Relaxed structures from a DFT study of the reaction N-AlEt2* + H → N-AlEt(CH2CH2)* + H2 (hydrogen abstraction by a radical; following N-H* + AlEt3 → N-AlEt2* + C2H6; the grafted Al is bonded to one N and one NH2 of the surface) on AlN(10-10), with one NH2 on each top Al and one H on each top N

They can include metastable forms, forms that only their symmetry keeps from distorting, and reference structures, such as a clean host or a free molecule. Many lattices were held, and may come from another functional. Learned potentials proposed many of the starting structures, and made any amorphous part.

A slab (48 Al, 36 H and 60 N atoms), relaxed in r2SCAN+rVV10 with the first 72 atoms held:
144
Lattice="10.556 0 0 -4.6852 8.7729 0 0 0 30" pbc="T T F"
H 1.182 0.505 6
H 3.919 1.971 6
H 6.657 3.428 6
H -1.161 4.895 6
H 1.577 6.352 6
H 4.315 7.818 6
H 2.739 0.37 6.476
H 5.476 1.83 6.475
H 8.215 3.294 6.476
H 0.396 4.754 6.475
H 3.135 6.218 6.476
H 5.872 7.679 6.476
N 1.778 0.233 6.77
N 4.515 1.695 6.77
N 7.253 3.156 6.771
N -0.566 4.62 6.77
N 2.173 6.081 6.771
N 4.91 7.544 6.77
H 8.093 1.277 7.665
H 0.274 2.738 7.665
H 3.012 4.201 7.665
H 5.75 5.662 7.665
H -2.068 7.125 7.665
H 0.67 8.586 7.665
Al 1.391 0.721 8.49
Al 4.128 2.183 8.49
Al 6.866 3.645 8.49
Al -0.952 5.107 8.49
Al 1.786 6.569 8.49
Al 4.524 8.031 8.49
N 8.298 0.921 8.607
N 0.48 2.384 8.607
N 3.218 3.846 8.607
N 5.956 5.308 8.607
N -1.863 6.77 8.607
N 0.875 8.232 8.607
N 3.023 0.95 9.423
N 5.761 2.412 9.423
N -2.057 3.875 9.423
N 0.681 5.337 9.423
N 3.418 6.799 9.423
N -4.4 8.261 9.423
Al 6.633 0.752 9.457
Al 9.371 2.214 9.457
Al 1.553 3.676 9.457
Al 4.29 5.138 9.457
Al 7.028 6.6 9.457
Al -0.79 8.062 9.457
Al 0.003 0.001 11.213
N 6.924 0.212 11.232
Al 2.741 1.463 11.213
N -0.894 1.674 11.232
Al 5.479 2.925 11.213
N 1.843 3.136 11.232
Al -2.339 4.387 11.213
N 4.581 4.598 11.232
Al 0.398 5.849 11.213
N -3.237 6.06 11.232
Al 3.136 7.311 11.213
N -0.499 7.522 11.232
Al 5.278 0.001 12.131
N 1.648 0.213 12.116
Al 8.016 1.463 12.131
N 4.386 1.676 12.116
Al 0.198 2.925 12.131
N 7.124 3.138 12.116
Al 2.936 4.387 12.131
N -0.694 4.6 12.116
Al 5.673 5.849 12.131
N 2.043 6.062 12.116
Al -2.145 7.311 12.131
N 4.781 7.524 12.116
Al 1.369 0.732 13.904
N 8.295 0.944 13.918
Al 4.106 2.194 13.904
N 0.477 2.406 13.918
Al 6.845 3.656 13.904
N 3.215 3.868 13.918
Al -0.974 5.119 13.904
N 5.953 5.331 13.918
Al 1.764 6.58 13.904
N -1.866 6.793 13.918
Al 4.502 8.043 13.904
N 0.872 8.255 13.919
Al 6.65 0.732 14.819
N 3.015 0.942 14.801
Al -1.169 2.194 14.819
N 5.753 2.405 14.801
Al 1.569 3.656 14.819
N -2.066 3.867 14.801
Al 4.307 5.119 14.819
N 0.672 5.329 14.8
Al -3.511 6.581 14.819
N 3.41 6.791 14.8
Al -0.773 8.043 14.819
N -4.408 8.253 14.801
Al 10.541 0.021 16.575
N 6.932 0.219 16.608
Al 2.723 1.482 16.576
N -0.887 1.681 16.608
Al 5.461 2.945 16.575
N 1.851 3.143 16.608
Al 8.198 4.408 16.575
N 4.59 4.606 16.608
Al 0.381 5.869 16.574
N -3.229 6.068 16.608
Al 3.118 7.331 16.574
N -0.491 7.529 16.608
N 1.651 0.19 17.424
N 4.389 1.652 17.424
N 7.126 3.115 17.423
N -0.692 4.577 17.421
N 2.046 6.039 17.421
N 4.783 7.501 17.422
Al 8.036 1.453 17.539
Al 0.218 2.916 17.539
Al 2.956 4.377 17.538
Al 5.693 5.84 17.539
Al -2.125 7.3 17.539
Al 0.613 8.762 17.538
H 1.444 0.546 18.367
H 4.182 2.009 18.367
H 6.919 3.472 18.367
H -0.9 4.936 18.364
H 1.838 6.398 18.363
H 4.574 7.86 18.365
N 8.425 0.96 19.258
N 0.602 2.427 19.259
N 3.34 3.89 19.259
N 6.078 5.351 19.259
N -1.735 6.807 19.257
N 1.003 8.268 19.256
H -0.771 6.947 19.549
H 1.966 8.41 19.549
H 9.387 1.107 19.551
H 1.565 2.566 19.553
H 4.302 4.031 19.554
H 7.042 5.487 19.553
H 7.827 1.23 20.03
H 0.007 2.71 20.028
H 2.742 4.169 20.027
H 5.484 5.633 20.029
H -2.329 7.079 20.031
H 0.408 8.535 20.031

A slab (49 Al, 4 C, 45 H and 60 N atoms), relaxed in r2SCAN+rVV10 with the first 72 atoms held:
158
Lattice="10.556 0 0 -4.6852 8.7729 0 0 0 30" pbc="T T F"
H 1.182 0.505 6
H 3.919 1.971 6
H 6.657 3.428 6
H -1.161 4.895 6
H 1.577 6.352 6
H 4.315 7.818 6
H 2.739 0.37 6.476
H 5.476 1.83 6.475
H 8.215 3.294 6.476
H 0.396 4.754 6.476
H 3.135 6.218 6.476
H 5.872 7.679 6.476
N 1.778 0.233 6.77
N 4.515 1.695 6.77
N 7.253 3.156 6.771
N -0.566 4.62 6.77
N 2.173 6.081 6.771
N 4.91 7.544 6.77
H 8.093 1.277 7.665
H 0.274 2.738 7.665
H 3.012 4.201 7.665
H 5.75 5.662 7.665
H -2.068 7.125 7.665
H 0.67 8.586 7.665
Al 1.391 0.721 8.49
Al 4.128 2.183 8.49
Al 6.866 3.645 8.49
Al -0.952 5.107 8.49
Al 1.786 6.569 8.49
Al 4.524 8.031 8.49
N 8.298 0.921 8.607
N 0.48 2.384 8.607
N 3.218 3.846 8.607
N 5.956 5.308 8.607
N -1.863 6.77 8.607
N 0.875 8.232 8.607
N 3.023 0.95 9.423
N 5.761 2.412 9.423
N -2.057 3.875 9.423
N 0.681 5.337 9.423
N 3.418 6.799 9.423
N -4.4 8.261 9.423
Al 6.633 0.752 9.457
Al 9.371 2.214 9.457
Al 1.553 3.676 9.457
Al 4.29 5.138 9.457
Al 7.028 6.6 9.457
Al -0.79 8.062 9.457
Al 0.003 0.001 11.213
N 6.924 0.212 11.232
Al 2.741 1.463 11.213
N -0.894 1.674 11.232
Al 5.479 2.925 11.213
N 1.843 3.136 11.232
Al -2.339 4.387 11.213
N 4.581 4.598 11.232
Al 0.398 5.849 11.213
N -3.237 6.06 11.232
Al 3.136 7.311 11.213
N -0.499 7.522 11.232
Al 5.278 0.001 12.131
N 1.648 0.213 12.116
Al 8.016 1.463 12.131
N 4.386 1.676 12.116
Al 0.198 2.925 12.131
N 7.124 3.138 12.116
Al 2.936 4.387 12.131
N -0.694 4.6 12.116
Al 5.673 5.849 12.131
N 2.043 6.062 12.116
Al -2.145 7.311 12.131
N 4.781 7.524 12.116
Al 1.366 0.733 13.903
N 8.294 0.942 13.919
Al 4.109 2.195 13.902
N 0.471 2.406 13.918
Al 6.85 3.658 13.902
N 3.212 3.868 13.918
Al -0.971 5.119 13.906
N 5.951 5.33 13.918
Al 1.766 6.582 13.905
N -1.868 6.79 13.918
Al 4.504 8.043 13.907
N 0.87 8.254 13.918
Al 6.651 0.729 14.817
N 3.016 0.941 14.793
Al 9.382 2.191 14.827
N 5.759 2.404 14.793
Al 1.562 3.656 14.816
N -2.061 3.87 14.803
Al 4.305 5.119 14.816
N 0.676 5.335 14.809
Al -3.514 6.58 14.821
N 3.411 6.793 14.808
Al -0.778 8.04 14.813
N -4.407 8.255 14.805
Al -0.012 0.023 16.583
N 6.916 0.199 16.609
Al 2.72 1.49 16.561
N 9.65 1.669 16.614
Al 5.474 2.957 16.561
N 1.828 3.136 16.599
Al -2.352 4.41 16.579
N 4.579 4.604 16.601
Al 0.387 5.869 16.587
N -3.24 6.064 16.609
Al 3.133 7.329 16.586
N -0.501 7.525 16.609
N 1.666 0.199 17.423
N 4.394 1.67 17.393
N 7.135 3.119 17.411
N -0.681 4.582 17.429
N 2.058 6.041 17.447
N 4.797 7.506 17.438
Al 5.269 0.012 17.487
Al 0.192 2.899 17.543
Al 2.948 4.345 17.529
Al 5.678 5.826 17.547
Al -2.144 7.291 17.541
Al 8.011 1.429 17.574
H 4.198 2.096 18.317
H 1.487 0.58 18.364
H 6.968 3.466 18.365
H -0.862 4.948 18.375
H 1.946 6.306 18.431
H 4.593 7.883 18.378
N 3.18 3.664 19.204
N 8.121 0.89 19.292
N 0.422 2.315 19.26
N 5.925 5.249 19.26
N -1.89 6.706 19.256
N 0.659 8.424 19.344
H 2.463 3.009 19.508
H -2.547 5.983 19.547
H -0.219 1.588 19.568
H 5.377 4.458 19.581
H 0.241 7.515 19.56
H 4.711 0.317 19.792
H 8.465 1.653 19.876
H 0.526 2.965 20.032
H 3.408 4.251 19.996
H 5.95 5.91 20.028
H -1.8 7.338 20.043
H 3.444 6.306 20.053
H 1.008 5.68 20.436
Al 2.333 8.681 20.397
C 2.859 6.807 20.838
H 5.076 2.331 20.891
H 6.692 2.971 21.128
C 1.68 5.923 21.273
C 5.911 2.367 21.607
H 1.98 4.961 21.709
H 3.565 6.891 21.679
C 6.428 0.967 21.969
H 1.06 6.427 22.024
H 5.648 0.424 22.525
H 5.55 2.942 22.469
H 7.254 1.066 22.689

A slab (49 Al, 4 C, 46 H and 60 N atoms, net moment 1 μB), relaxed in r2SCAN+rVV10 with the first 72 atoms held:
159
Lattice="10.556 0 0 -4.6852 8.7729 0 0 0 30" pbc="T T F"
H 1.182 0.505 6
H 3.92 1.971 6
H 6.657 3.428 6
H -1.161 4.895 6
H 1.577 6.352 6
H 4.315 7.818 6
H 2.739 0.37 6.476
H 5.476 1.83 6.475
H 8.215 3.294 6.476
H 0.396 4.754 6.476
H 3.135 6.218 6.476
H 5.872 7.679 6.476
N 1.778 0.233 6.77
N 4.515 1.695 6.77
N 7.253 3.156 6.77
N -0.566 4.62 6.77
N 2.173 6.081 6.771
N 4.91 7.544 6.77
H 8.093 1.277 7.665
H 0.274 2.738 7.665
H 3.012 4.201 7.665
H 5.75 5.662 7.665
H -2.068 7.125 7.665
H 0.67 8.586 7.665
Al 1.391 0.721 8.49
Al 4.128 2.183 8.49
Al 6.866 3.645 8.49
Al -0.952 5.107 8.49
Al 1.786 6.569 8.49
Al 4.524 8.031 8.49
N 8.298 0.921 8.608
N 0.48 2.384 8.607
N 3.218 3.846 8.607
N 5.956 5.308 8.607
N -1.863 6.77 8.607
N 0.875 8.232 8.607
N 3.023 0.95 9.423
N 5.761 2.412 9.423
N -2.057 3.875 9.423
N 0.681 5.337 9.423
N 3.418 6.799 9.423
N -4.4 8.261 9.423
Al 6.633 0.752 9.457
Al 9.371 2.214 9.457
Al 1.553 3.676 9.457
Al 4.29 5.138 9.457
Al 7.028 6.6 9.457
Al -0.79 8.062 9.457
Al 0.003 0.001 11.213
N 6.924 0.212 11.232
Al 2.741 1.463 11.213
N -0.894 1.674 11.232
Al 5.479 2.925 11.213
N 1.844 3.136 11.232
Al -2.339 4.387 11.213
N 4.581 4.598 11.232
Al 0.398 5.849 11.213
N -3.237 6.06 11.232
Al 3.136 7.311 11.213
N -0.499 7.522 11.232
Al 5.278 0.001 12.131
N 1.648 0.214 12.116
Al 8.016 1.463 12.131
N 4.386 1.676 12.116
Al 0.198 2.925 12.131
N 7.124 3.138 12.116
Al 2.936 4.387 12.131
N -0.694 4.6 12.116
Al 5.673 5.849 12.131
N 2.043 6.062 12.116
Al -2.145 7.311 12.131
N 4.781 7.524 12.116
Al 1.368 0.731 13.903
N 8.292 0.941 13.915
Al 4.108 2.192 13.9
N 0.477 2.407 13.919
Al 6.845 3.656 13.903
N 3.213 3.867 13.918
Al -0.965 5.122 13.909
N 5.948 5.329 13.919
Al 1.765 6.577 13.913
N -1.866 6.791 13.916
Al 4.494 8.037 13.909
N 0.872 8.251 13.919
Al 6.654 0.723 14.819
N 3.02 0.938 14.792
Al 9.382 2.194 14.81
N 5.755 2.399 14.794
Al 1.567 3.66 14.82
N -2.061 3.87 14.793
Al 4.3 5.121 14.82
N 0.676 5.333 14.826
Al -3.512 6.582 14.814
N 3.403 6.791 14.826
Al -0.772 8.032 14.818
N 6.142 8.25 14.792
Al 10.533 0.023 16.562
N 6.933 0.203 16.613
Al 2.725 1.49 16.561
N 9.643 1.672 16.595
Al 5.454 2.948 16.561
N 1.844 3.148 16.606
Al -2.351 4.416 16.562
N 4.577 4.606 16.605
Al 0.431 5.86 16.631
N -3.221 6.072 16.601
Al 3.095 7.29 16.629
N -0.488 7.506 16.608
N 1.647 0.2 17.376
N 4.398 1.641 17.407
N 7.12 3.138 17.387
N -0.689 4.562 17.43
N 4.791 7.5 17.427
Al 8.005 1.476 17.525
Al 0.212 2.875 17.525
Al 2.941 4.387 17.543
Al 5.702 5.821 17.525
Al -2.137 7.328 17.525
Al 0.601 8.755 17.491
N 2.04 6.055 17.59
H 1.421 0.608 18.302
H 4.157 2.019 18.338
H 6.894 3.512 18.324
H -0.841 4.829 18.405
H 4.657 7.768 18.405
N 0.57 2.241 19.191
N 3.372 3.766 19.211
N 6.096 5.276 19.229
N 8.055 1.236 19.329
N -1.903 7.152 19.321
N 0.917 8.238 19.27
H 4.331 3.907 19.514
Al 1.834 6.522 19.476
H 6.986 5.649 19.554
H 6.204 0.183 19.691
H 1.419 2.509 19.669
H 8.524 0.507 19.847
H 0.016 8.203 19.753
H 7.993 2.048 19.933
H -0.16 2.072 19.869
H -1.414 6.444 19.851
H -2.563 7.6 19.945
H 2.789 3.896 20.027
H 5.435 5.439 19.979
H -0.154 4.828 20.139
H 4.312 7.365 20.268
C 0.594 5.438 20.664
C 3.395 6.911 20.67
H 3.728 5.928 21.034
H 0.017 6.239 21.156
H 1.646 3.654 21.446
H 2.692 8.762 21.627
C 1.156 4.57 21.789
C 2.929 7.726 21.89
H 2.02 7.304 22.331
H 1.861 5.103 22.433
H 0.333 4.205 22.462
H 3.68 7.762 22.687
H -0.872 3.656 23.164

A slab (49 Al, 4 C, 46 H and 60 N atoms, net moment 1 μB), relaxed in r2SCAN+rVV10 with the first 72 atoms held:
159
Lattice="10.556 0 0 -4.6852 8.7729 0 0 0 30" pbc="T T F"
H 1.182 0.505 6
H 3.92 1.971 6
H 6.657 3.428 6
H -1.161 4.895 6
H 1.577 6.352 6
H 4.315 7.818 6
H 2.739 0.37 6.476
H 5.476 1.83 6.475
H 8.215 3.294 6.476
H 0.396 4.754 6.476
H 3.135 6.218 6.476
H 5.872 7.679 6.476
N 1.778 0.233 6.77
N 4.515 1.695 6.77
N 7.253 3.156 6.77
N -0.566 4.62 6.77
N 2.173 6.081 6.771
N 4.91 7.544 6.77
H 8.093 1.277 7.665
H 0.274 2.738 7.665
H 3.012 4.201 7.665
H 5.75 5.662 7.665
H -2.068 7.125 7.665
H 0.67 8.586 7.665
Al 1.391 0.721 8.49
Al 4.128 2.183 8.49
Al 6.866 3.645 8.49
Al -0.952 5.107 8.49
Al 1.786 6.569 8.49
Al 4.524 8.031 8.49
N 8.298 0.921 8.608
N 0.48 2.384 8.607
N 3.218 3.846 8.607
N 5.956 5.308 8.607
N -1.863 6.77 8.607
N 0.875 8.232 8.607
N 3.023 0.95 9.423
N 5.761 2.412 9.423
N -2.057 3.875 9.423
N 0.681 5.337 9.423
N 3.418 6.799 9.423
N -4.4 8.261 9.423
Al 6.633 0.752 9.457
Al 9.371 2.214 9.457
Al 1.553 3.676 9.457
Al 4.29 5.138 9.457
Al 7.028 6.6 9.457
Al -0.79 8.062 9.457
Al 0.003 0.001 11.213
N 6.924 0.212 11.232
Al 2.741 1.463 11.213
N -0.894 1.674 11.232
Al 5.479 2.925 11.213
N 1.844 3.136 11.232
Al -2.339 4.387 11.213
N 4.581 4.598 11.232
Al 0.398 5.849 11.213
N -3.237 6.06 11.232
Al 3.136 7.311 11.213
N -0.499 7.522 11.232
Al 5.278 0.001 12.131
N 1.648 0.214 12.116
Al 8.016 1.463 12.131
N 4.386 1.676 12.116
Al 0.198 2.925 12.131
N 7.124 3.138 12.116
Al 2.936 4.387 12.131
N -0.694 4.6 12.116
Al 5.673 5.849 12.131
N 2.043 6.062 12.116
Al -2.145 7.311 12.131
N 4.781 7.524 12.116
Al 1.369 0.732 13.903
N 8.293 0.942 13.915
Al 4.108 2.193 13.9
N 0.478 2.409 13.92
Al 6.845 3.658 13.902
N 3.214 3.869 13.919
Al -0.965 5.123 13.908
N 5.949 5.331 13.921
Al 1.766 6.579 13.912
N -1.865 6.792 13.916
Al 4.496 8.039 13.907
N 0.873 8.252 13.92
Al 6.654 0.727 14.816
N 3.02 0.94 14.794
Al -1.173 2.196 14.808
N 5.755 2.401 14.795
Al 1.568 3.662 14.82
N -2.06 3.871 14.792
Al 4.301 5.122 14.82
N 0.677 5.335 14.826
Al -3.511 6.584 14.813
N 3.405 6.793 14.823
Al -0.772 8.035 14.817
N 6.143 8.252 14.792
Al 10.536 0.026 16.561
N 6.935 0.207 16.611
Al 2.726 1.493 16.562
N 9.645 1.675 16.594
Al 5.455 2.953 16.562
N 1.845 3.152 16.608
Al -2.352 4.418 16.558
N 4.578 4.611 16.606
Al 0.431 5.865 16.627
N -3.219 6.075 16.603
Al 3.099 7.296 16.622
N -0.487 7.51 16.609
N 1.65 0.201 17.378
N 4.399 1.645 17.409
N 7.121 3.141 17.387
N -0.689 4.566 17.427
N 4.793 7.504 17.426
Al 8.007 1.479 17.523
Al 0.212 2.88 17.522
Al 2.942 4.39 17.547
Al 5.703 5.825 17.525
Al -2.133 7.33 17.526
Al 0.603 8.761 17.486
N 2.043 6.062 17.58
H 1.424 0.61 18.303
H 4.161 2.022 18.34
H 6.896 3.511 18.325
H -0.857 4.838 18.398
H 4.661 7.778 18.403
N 0.57 2.248 19.189
N 3.375 3.785 19.218
N 6.098 5.29 19.232
N 8.059 1.241 19.327
N -1.894 7.16 19.327
N 0.916 8.247 19.269
H 4.336 3.938 19.508
H 6.995 5.655 19.544
Al 1.858 6.546 19.455
H 6.196 0.198 19.692
H 1.414 2.533 19.668
H 0.009 8.206 19.741
H 8.537 0.518 19.846
H -0.164 2.075 19.861
H 8.011 2.062 19.919
H -1.436 6.438 19.866
H -2.571 7.609 19.933
H 2.799 3.906 20.047
H 5.443 5.482 19.981
H -0.124 4.845 20.125
H 4.323 7.392 20.256
C 0.643 5.42 20.658
C 3.411 6.93 20.66
H 3.744 5.943 21.01
H 0.136 6.252 21.18
H 1.248 3.472 21.572
C 1.323 4.552 21.623
H 2.673 8.756 21.641
H 8.26 3.727 21.771
H -1.557 3.834 21.803
C 2.958 7.729 21.894
H 1.903 4.966 22.439
H 2.084 7.273 22.371
H 3.738 7.796 22.661

A slab (49 Al, 4 C, 44 H and 60 N atoms, net moment 1 μB), relaxed in r2SCAN+rVV10 with the first 72 atoms held:
157
Lattice="10.556 0 0 -4.6852 8.7729 0 0 0 30" pbc="T T F"
H 1.182 0.505 6
H 3.92 1.971 6
H 6.657 3.428 6
H -1.161 4.895 6
H 1.577 6.352 6
H 4.315 7.818 6
H 2.739 0.37 6.476
H 5.476 1.83 6.475
H 8.215 3.294 6.476
H 0.396 4.754 6.476
H 3.135 6.218 6.476
H 5.872 7.679 6.476
N 1.778 0.233 6.77
N 4.515 1.695 6.77
N 7.253 3.156 6.77
N -0.566 4.62 6.77
N 2.173 6.081 6.771
N 4.91 7.544 6.77
H 8.093 1.277 7.665
H 0.274 2.738 7.665
H 3.012 4.201 7.665
H 5.75 5.662 7.665
H -2.068 7.125 7.665
H 0.67 8.586 7.665
Al 1.391 0.721 8.49
Al 4.128 2.183 8.49
Al 6.866 3.645 8.49
Al -0.952 5.107 8.49
Al 1.786 6.569 8.49
Al 4.524 8.031 8.49
N 8.298 0.921 8.608
N 0.48 2.384 8.607
N 3.218 3.846 8.607
N 5.956 5.308 8.607
N -1.863 6.77 8.607
N 0.875 8.232 8.607
N 3.023 0.95 9.423
N 5.761 2.412 9.423
N -2.057 3.875 9.423
N 0.681 5.337 9.423
N 3.418 6.799 9.423
N -4.4 8.261 9.423
Al 6.633 0.752 9.457
Al 9.371 2.214 9.457
Al 1.553 3.676 9.457
Al 4.29 5.138 9.457
Al 7.028 6.6 9.457
Al -0.79 8.062 9.457
Al 0.003 0.001 11.213
N 6.924 0.212 11.232
Al 2.741 1.463 11.213
N -0.894 1.674 11.232
Al 5.479 2.925 11.213
N 1.844 3.136 11.232
Al -2.339 4.387 11.213
N 4.581 4.598 11.232
Al 0.398 5.849 11.213
N -3.237 6.06 11.232
Al 3.136 7.311 11.213
N -0.499 7.522 11.232
Al 5.278 0.001 12.131
N 1.648 0.214 12.116
Al 8.016 1.463 12.131
N 4.386 1.676 12.116
Al 0.198 2.925 12.131
N 7.124 3.138 12.116
Al 2.936 4.387 12.131
N -0.694 4.6 12.116
Al 5.673 5.849 12.131
N 2.043 6.062 12.116
Al -2.145 7.311 12.131
N 4.781 7.524 12.116
Al 1.369 0.732 13.902
N 8.294 0.942 13.915
Al 4.108 2.193 13.9
N 0.478 2.408 13.919
Al 6.845 3.657 13.902
N 3.214 3.868 13.918
Al -0.965 5.123 13.909
N 5.949 5.33 13.92
Al 1.765 6.578 13.913
N -1.865 6.791 13.915
Al 4.495 8.038 13.908
N 0.873 8.251 13.919
Al 6.655 0.725 14.817
N 3.02 0.939 14.791
Al -1.173 2.195 14.809
N 5.755 2.4 14.793
Al 1.568 3.661 14.821
N -2.06 3.871 14.793
Al 4.3 5.122 14.82
N 0.676 5.334 14.826
Al -3.511 6.583 14.813
N 3.404 6.793 14.826
Al -0.772 8.033 14.816
N 6.143 8.25 14.791
Al 10.535 0.024 16.559
N 6.937 0.206 16.612
Al 2.726 1.491 16.56
N 9.647 1.674 16.593
Al 5.453 2.951 16.559
N 1.846 3.15 16.608
Al -2.35 4.417 16.561
N 4.577 4.609 16.605
Al 0.431 5.861 16.63
N -3.22 6.074 16.601
Al 3.096 7.293 16.627
N -0.487 7.507 16.606
N 1.649 0.2 17.375
N 4.399 1.641 17.404
N 7.118 3.139 17.385
N -0.689 4.563 17.432
N 4.793 7.502 17.425
Al 8.01 1.481 17.522
Al 0.213 2.878 17.526
Al 2.942 4.389 17.546
Al 5.703 5.823 17.525
Al -2.133 7.329 17.525
Al 0.603 8.757 17.485
N 2.041 6.058 17.589
H 1.423 0.604 18.303
H 4.163 2.015 18.337
H 6.895 3.516 18.321
H -0.844 4.833 18.406
H 4.658 7.775 18.402
N 0.587 2.25 19.192
N 3.384 3.773 19.215
N 6.105 5.284 19.229
N 8.079 1.26 19.33
N -1.893 7.149 19.319
N 0.941 8.253 19.262
H 4.346 3.916 19.509
H 7 5.663 19.537
Al 1.832 6.529 19.475
H 1.458 2.507 19.637
H 6.253 0.185 19.673
H -1.379 6.459 19.848
H 0.056 8.236 19.773
H 8.63 0.597 19.856
H -0.129 2.126 19.894
H 7.954 2.081 19.912
H 2.805 3.905 20.034
H 5.454 5.464 19.984
H -2.541 7.605 19.95
H -0.158 4.855 20.182
H 4.303 7.414 20.226
C 0.617 5.459 20.676
C 3.429 6.935 20.685
H 3.758 5.949 21.037
H 0.073 6.275 21.181
H 1.562 3.617 21.428
H 7.506 0.037 21.732
C 1.215 4.589 21.793
C 2.867 7.728 21.782
H 2.067 5.069 22.284
H 0.482 4.366 22.576
H 2.322 7.256 22.59

A slab (49 Al, 4 C, 44 H and 60 N atoms, net moment 1 μB), relaxed in r2SCAN+rVV10 with the first 72 atoms held:
157
Lattice="10.556 0 0 -4.6852 8.7729 0 0 0 30" pbc="T T F"
H 1.182 0.505 6
H 3.92 1.971 6
H 6.657 3.428 6
H -1.161 4.895 6
H 1.577 6.352 6
H 4.315 7.818 6
H 2.739 0.37 6.476
H 5.476 1.83 6.475
H 8.215 3.294 6.476
H 0.396 4.754 6.476
H 3.135 6.218 6.476
H 5.872 7.679 6.476
N 1.778 0.233 6.77
N 4.515 1.695 6.77
N 7.253 3.156 6.77
N -0.566 4.62 6.77
N 2.173 6.081 6.771
N 4.91 7.544 6.77
H 8.093 1.277 7.665
H 0.274 2.738 7.665
H 3.012 4.201 7.665
H 5.75 5.662 7.665
H -2.068 7.125 7.665
H 0.67 8.586 7.665
Al 1.391 0.721 8.49
Al 4.128 2.183 8.49
Al 6.866 3.645 8.49
Al -0.952 5.107 8.49
Al 1.786 6.569 8.49
Al 4.524 8.031 8.49
N 8.298 0.921 8.608
N 0.48 2.384 8.607
N 3.218 3.846 8.607
N 5.956 5.308 8.607
N -1.863 6.77 8.607
N 0.875 8.232 8.607
N 3.023 0.95 9.423
N 5.761 2.412 9.423
N -2.057 3.875 9.423
N 0.681 5.337 9.423
N 3.418 6.799 9.423
N -4.4 8.261 9.423
Al 6.633 0.752 9.457
Al 9.371 2.214 9.457
Al 1.553 3.676 9.457
Al 4.29 5.138 9.457
Al 7.028 6.6 9.457
Al -0.79 8.062 9.457
Al 0.003 0.001 11.213
N 6.924 0.212 11.232
Al 2.741 1.463 11.213
N -0.894 1.674 11.232
Al 5.479 2.925 11.213
N 1.844 3.136 11.232
Al -2.339 4.387 11.213
N 4.581 4.598 11.232
Al 0.398 5.849 11.213
N -3.237 6.06 11.232
Al 3.136 7.311 11.213
N -0.499 7.522 11.232
Al 5.278 0.001 12.131
N 1.648 0.214 12.116
Al 8.016 1.463 12.131
N 4.386 1.676 12.116
Al 0.198 2.925 12.131
N 7.124 3.138 12.116
Al 2.936 4.387 12.131
N -0.694 4.6 12.116
Al 5.673 5.849 12.131
N 2.043 6.062 12.116
Al -2.145 7.311 12.131
N 4.781 7.524 12.116
Al 1.369 0.732 13.901
N 8.293 0.941 13.915
Al 4.108 2.193 13.9
N 0.479 2.409 13.919
Al 6.845 3.657 13.902
N 3.214 3.869 13.919
Al -0.964 5.123 13.909
N 5.948 5.33 13.92
Al 1.766 6.578 13.913
N -1.864 6.792 13.915
Al 4.494 8.038 13.908
N 0.874 8.252 13.919
Al 6.654 0.725 14.819
N 3.02 0.939 14.791
Al -1.172 2.196 14.807
N 5.755 2.4 14.794
Al 1.569 3.662 14.822
N -2.061 3.87 14.791
Al 4.3 5.122 14.821
N 0.677 5.334 14.827
Al -3.511 6.582 14.811
N 3.403 6.793 14.829
Al -0.771 8.034 14.816
N 6.143 8.25 14.788
Al 10.536 0.024 16.554
N 6.935 0.206 16.614
Al 2.726 1.492 16.559
N 9.648 1.673 16.591
Al 5.453 2.951 16.56
N 1.848 3.152 16.609
Al -2.35 4.416 16.558
N 4.576 4.61 16.608
Al 0.431 5.86 16.631
N -3.219 6.073 16.598
Al 3.094 7.292 16.632
N -0.484 7.508 16.607
N 1.648 0.201 17.371
N 4.399 1.642 17.404
N 7.119 3.137 17.385
N -0.689 4.56 17.426
N 4.795 7.502 17.422
Al 8.013 1.48 17.519
Al 0.215 2.876 17.526
Al 5.706 5.823 17.523
Al -2.133 7.331 17.519
Al 0.601 8.759 17.491
Al 2.942 4.391 17.553
N 2.037 6.061 17.601
H 1.424 0.602 18.301
H 4.158 2.022 18.335
H 6.897 3.517 18.321
H -0.849 4.837 18.397
H 4.669 7.786 18.396
N 0.588 2.242 19.192
N 3.395 3.753 19.215
N 6.118 5.28 19.224
N 8.091 1.242 19.325
N -1.887 7.143 19.308
N 0.942 8.277 19.278
H 4.354 3.92 19.506
H 7.021 5.647 19.521
Al 1.796 6.544 19.486
H 1.449 2.512 19.649
H 6.278 0.2 19.669
H 8.667 0.587 19.835
H -1.312 6.49 19.818
H 0.065 8.288 19.801
H -0.138 2.134 19.887
H 7.963 2.055 19.917
H 2.816 3.881 20.034
H 5.48 5.464 19.989
H -2.534 7.569 19.96
H -0.221 4.879 20.104
H 4.29 7.307 20.12
C 0.602 5.389 20.624
C 3.43 6.891 20.663
H 1.2 4.537 20.978
H 3.736 5.895 21.009
H 7.701 0.043 21.725
H -0.452 7.041 21.658
C 3.045 7.735 21.799
C 0.036 6.084 21.878
H -0.702 5.462 22.398
H 0.828 6.309 22.592
H 2.697 7.302 22.728
